Relaxed point defects in Ag2CdSnSe3S (Cm)

Each is one defect in a periodic cell, named by the atoms that it adds and removes. Nearby atoms may have rearranged, and its site needn't be the most stable one. Unless it was free, the lattice is the bulk crystal's, which may come from another functional.

One interstitial Ne atom (Ag12Cd6NeS6Se18Sn6, charge -2), loosely relaxed in r2SCAN+rVV10:
49
Lattice="4.1094 8.3996 -6.1159 4.1803 8.3996 6.1154 8.2898 -8.3996 -0.0004" pbc="T T T"
S 12.208 -0.064 -4.581
S 8.299 4.225 -4.491
Cd 6.087 8.407 -3.213
Cd 6.266 0.036 -3.064
Sn 10.308 -0.022 -3.078
Sn 6.316 4.242 -3.08
Cd 10.435 4.21 -3.074
Se 2.01 2.077 -1.651
Se 14.598 6.259 -1.687
Se 10.329 -2.095 -1.608
Se 10.38 2.023 -1.59
Se 6.148 6.305 -1.565
Ne 12.554 8.41 -1.552
Se 6.158 10.548 -1.584
Se 6.228 -2.14 -1.534
Se 6.288 2.202 -1.528
Se 10.457 6.186 -1.452
Se 10.328 10.583 -1.516
Ag 4.113 2.246 -0.1
Ag 8.297 6.539 -0.116
Ag 12.451 10.82 -0.053
Ag 4.084 -2.297 -0.011
Ag 4.055 6.092 0.034
Ag 8.25 10.261 -0.024
Ag 8.291 -6.486 0.06
Ag 8.285 -1.98 0.083
Ag 8.348 2.065 0.114
Ag 12.38 2.272 0.067
Ag 12.588 6.096 0.077
Ag 8.27 14.724 0.062
Se 3.888 0.008 1.203
Se 4.502 8.38 1.311
Se 8.457 -4.244 1.425
Se 8.4 4.328 1.447
Se 12.524 8.458 1.435
Se 8.492 12.512 1.439
S 8.446 0.027 1.476
S 4.109 4.145 1.533
S 12.392 4.19 1.615
S 8.348 8.379 1.604
Cd 10.588 0.035 2.764
Sn 6.15 -0.036 2.865
Cd 6.307 12.604 2.911
Sn 2.176 4.169 2.999
Cd 6.243 4.169 2.979
Sn 10.406 4.239 3.022
Sn 6.38 8.395 3.025
Se 10.48 2.161 4.478
Se 6.2 6.343 4.488

One interstitial Ne atom (Ag32Cd16NeS16Se48Sn16), relaxed in r2SCAN+rVV10:
129
Lattice="-16.5795 0 0.0009 0 -16.7993 0 -8.2189 -8.3996 12.2317" pbc="T T T"
Ag -8.32 -14.842 0
Ag -12.475 -14.552 0.001
Ag -4.173 -14.456 0.042
Ag -8.326 -10.354 0.001
Ag -8.324 -6.447 0
Ag -12.47 -6.155 0
Ag -4.156 -2.365 0.014
Ag -12.469 -2.249 0.001
Ag -8.323 -1.956 0.003
Se -12.306 -16.795 1.383
Se -4.015 -16.805 1.421
Se -16.452 -12.599 1.385
Se -8.158 -12.593 1.393
Se -12.304 -8.396 1.39
Se -4.011 -8.395 1.387
Se -16.449 -4.195 1.384
Se -8.156 -4.199 1.391
S -16.636 -16.798 1.539
S -8.329 -16.795 1.543
S -12.478 -12.595 1.545
S -16.621 -8.397 1.544
S -8.332 -8.397 1.546
S -12.477 -4.199 1.545
S -4.181 -12.539 1.578
S -4.178 -4.256 1.576
Cd -14.475 -16.8 2.925
Cd -6.179 -16.802 2.946
Cd -10.324 -12.599 2.94
Cd -14.466 -8.4 2.941
Cd -6.176 -8.401 2.938
Cd -10.321 -4.201 2.938
Sn -10.301 -16.802 2.968
Sn -2.018 -16.803 2.982
Sn -14.449 -12.604 2.972
Sn -6.162 -12.599 2.987
Cd -2.016 -12.602 2.954
Sn -10.301 -8.403 2.977
Sn -2.008 -8.403 2.976
Sn -14.447 -4.201 2.972
Sn -6.16 -4.206 2.984
Cd -2.014 -4.2 2.952
Se -14.491 -18.952 4.487
Se -6.197 -18.961 4.5
Se -18.629 -18.842 4.506
Se -10.347 -18.84 4.494
Se -18.628 -14.76 4.502
Se -10.349 -14.759 4.491
Se -14.492 -14.648 4.49
Se -6.196 -14.643 4.502
Se -14.485 -10.56 4.494
Se -6.201 -10.552 4.506
Se -18.631 -10.441 4.507
Se -10.356 -10.443 4.502
Se -18.631 -6.359 4.502
Se -10.355 -6.357 4.497
Se -14.486 -6.24 4.497
Se -6.2 -6.247 4.507
Ag -16.572 -19.042 6.112
Ag -8.292 -19.042 6.105
Ag -12.439 -18.751 6.107
Ag -4.142 -18.753 6.114
Ag -12.438 -14.85 6.107
Ag -4.14 -14.849 6.113
Ag -16.574 -14.557 6.114
Ag -8.292 -14.567 6.103
Ag -16.572 -10.663 6.109
Ag -8.297 -10.668 6.102
Ag -4.141 -10.357 6.12
Ag -12.441 -10.35 6.124
Ag -12.439 -6.45 6.122
Ag -4.14 -6.444 6.118
Ag -16.575 -6.136 6.108
Ag -8.298 -6.129 6.101
Se -8.058 -8.393 7.445
Se -20.559 -20.993 7.505
Se -12.265 -20.988 7.497
Se -16.413 -16.795 7.504
Se -8.122 -16.799 7.499
Se -20.557 -12.599 7.504
Se -12.265 -12.603 7.496
Se -16.454 -8.394 7.47
S -8.29 -12.614 7.647
S -16.589 -20.988 7.66
S -8.294 -20.985 7.655
S -20.731 -16.798 7.661
S -12.446 -16.797 7.655
S -16.587 -12.604 7.66
S -20.712 -8.396 7.66
S -12.459 -8.396 7.665
Cd -14.431 -20.991 9.047
Cd -10.288 -16.803 9.042
Cd -14.43 -12.604 9.048
Cd -10.196 -8.394 8.958
Sn -18.555 -21.002 9.092
Sn -10.261 -20.98 9.085
Cd -6.142 -20.999 9.054
Cd -18.575 -16.8 9.054
Sn -14.411 -16.801 9.09
Sn -6.121 -16.803 9.089
Sn -18.554 -12.602 9.092
Sn -10.256 -12.625 9.078
Cd -6.141 -12.602 9.051
Sn -22.674 -8.402 9.093
Cd -18.578 -8.399 9.072
Sn -14.473 -8.4 9.061
Se -22.746 -23.158 10.611
Se -14.472 -23.138 10.598
Se -18.601 -23.039 10.622
Se -10.289 -23.018 10.578
Se -18.599 -18.956 10.612
Se -10.306 -18.942 10.608
Se -22.743 -18.843 10.615
Se -14.46 -18.841 10.611
Se -22.742 -14.757 10.611
Se -14.459 -14.755 10.607
Se -10.304 -14.658 10.606
Se -18.598 -14.643 10.616
Se -18.599 -10.56 10.617
Se -10.275 -10.579 10.567
Se -14.473 -10.458 10.601
Se -22.741 -10.443 10.612
Ne -12.246 -8.405 10.751
Ag -8.263 -23.247 12.222
Ag -20.687 -19.045 12.231
Ag -12.399 -19.03 12.213
Ag -8.253 -18.754 12.23
Ag -8.251 -14.846 12.228
Ag -12.398 -14.571 12.21
Ag -8.258 -10.355 12.223
